Relaxed crystal structures

YIn (Pm-3m), relaxed in PBE:
{"group": "Pm-3m", "cell": {"a": 3.766}, "sites": [["Y", "1a", 0, 0, 0], ["In", "1b", 0.5, 0.5, 0.5]]}

Y2In (P63/mmc), relaxed in PBE:
{"group": "P6_3/mmc", "cell": {"a": 5.406, "c": 6.763}, "sites": [["Y", "2a", 0, 0, 0], ["Y", "2d", "1/3", "2/3", 0.75], ["In", "2c", "1/3", "2/3", 0.25]]}

Y3In5 (Cmcm), relaxed in PBE:
{"group": "Cmcm", "cell": {"a": 9.928, "b": 8.086, "c": 10.421}, "sites": [["Y", "4c", 0, 0.6193, 0.25], ["Y", "8e", 0.2046, 0, 0], ["In", "4c", 0, 0.0052, 0.25], ["In", "8f", 0, 0.3068, 0.4556], ["In", "8g", 0.2174, 0.2899, 0.25]]}

SrY4In5 (P4/mmm), relaxed in PBE:
{"group": "P4/mmm", "cell": {"a": 3.828, "c": 19.16}, "sites": [["Sr", "1a", 0, 0, 0], ["Y", "2g", 0, 0, 0.2109], ["Y", "2g", 0, 0, 0.4039], ["In", "2h", 0.5, 0.5, 0.1167], ["In", "2h", 0.5, 0.5, 0.3082], ["In", "1d", 0.5, 0.5, 0.5]]}

BaY4In5 (P4/mmm), relaxed in PBE:
{"group": "P4/mmm", "cell": {"a": 3.856, "c": 19.388}, "sites": [["Ba", "1a", 0, 0, 0], ["Y", "2g", 0, 0, 0.2172], ["Y", "2g", 0, 0, 0.4058], ["In", "2h", 0.5, 0.5, 0.1266], ["In", "2h", 0.5, 0.5, 0.312], ["In", "1d", 0.5, 0.5, 0.5]]}

YMgIn (P-62m), relaxed in PBE:
{"group": "P-62m", "cell": {"a": 7.541, "c": 4.686}, "sites": [["Y", "3f", 0.5652, 0, 0], ["Mg", "3g", 0.2417, 0, 0.5], ["In", "2d", "1/3", "2/3", 0.5], ["In", "1a", 0, 0, 0]]}

CsY4In5 (P4/mmm), relaxed in PBE:
{"group": "P4/mmm", "cell": {"a": 3.842, "c": 20.342}, "sites": [["Cs", "1a", 0, 0, 0], ["Y", "2g", 0, 0, 0.2278], ["Y", "2g", 0, 0, 0.4093], ["In", "2h", 0.5, 0.5, 0.1443], ["In", "2h", 0.5, 0.5, 0.319], ["In", "1d", 0.5, 0.5, 0.5]]}

BaY4In3Sn2 (P4/mmm), relaxed in PBE:
{"group": "P4/mmm", "cell": {"a": 3.878, "c": 19.128}, "sites": [["Ba", "1a", 0, 0, 0], ["Y", "2g", 0, 0, 0.2156], ["Y", "2g", 0, 0, 0.4057], ["Sn", "2h", 0.5, 0.5, 0.1261], ["In", "2h", 0.5, 0.5, 0.3134], ["In", "1d", 0.5, 0.5, 0.5]]}

Y5In3 (P63/mcm), relaxed in PBE:
{"group": "P6_3/mcm", "cell": {"a": 9.076, "c": 6.601}, "sites": [["Y", "4d", "1/3", "2/3", 0], ["Y", "6g", 0.2376, 0, 0.25], ["In", "6g", 0.5986, 0, 0.25]]}

BaY2In3 (P4/mmm), relaxed in PBE:
{"group": "P4/mmm", "cell": {"a": 3.886, "c": 12.032}, "sites": [["Ba", "1a", 0, 0, 0], ["Y", "2g", 0, 0, 0.3481], ["In", "2h", 0.5, 0.5, 0.2032], ["In", "1d", 0.5, 0.5, 0.5]]}

BaLa2In3 (P4/mmm), relaxed in PBE:
{"group": "P4/mmm", "cell": {"a": 4.044, "c": 12.302}, "sites": [["Ba", "1a", 0, 0, 0], ["La", "2g", 0, 0, 0.3409], ["In", "2h", 0.5, 0.5, 0.1916], ["In", "1d", 0.5, 0.5, 0.5]]}

BaLaY2In4 (P4/mmm), relaxed in PBE:
{"group": "P4/mmm", "cell": {"a": 3.92, "c": 15.86}, "sites": [["Ba", "1a", 0, 0, 0], ["La", "1b", 0, 0, 0.5], ["Y", "2g", 0, 0, 0.2596], ["In", "2h", 0.5, 0.5, 0.1529], ["In", "2h", 0.5, 0.5, 0.3705]]}

BaY3In4 (P4/mmm), relaxed in PBE:
{"group": "P4/mmm", "cell": {"a": 3.87, "c": 15.662}, "sites": [["Ba", "1a", 0, 0, 0], ["Y", "1b", 0, 0, 0.5], ["Y", "2g", 0, 0, 0.2672], ["In", "2h", 0.5, 0.5, 0.1559], ["In", "2h", 0.5, 0.5, 0.3842]]}

YPd2In (Fm-3m), relaxed in PBE:
{"group": "Fm-3m", "cell": {"a": 6.804}, "sites": [["Y", "4a", 0, 0, 0], ["In", "4b", 0.5, 0.5, 0.5], ["Pd", "8c", 0.25, 0.25, 0.25]]}
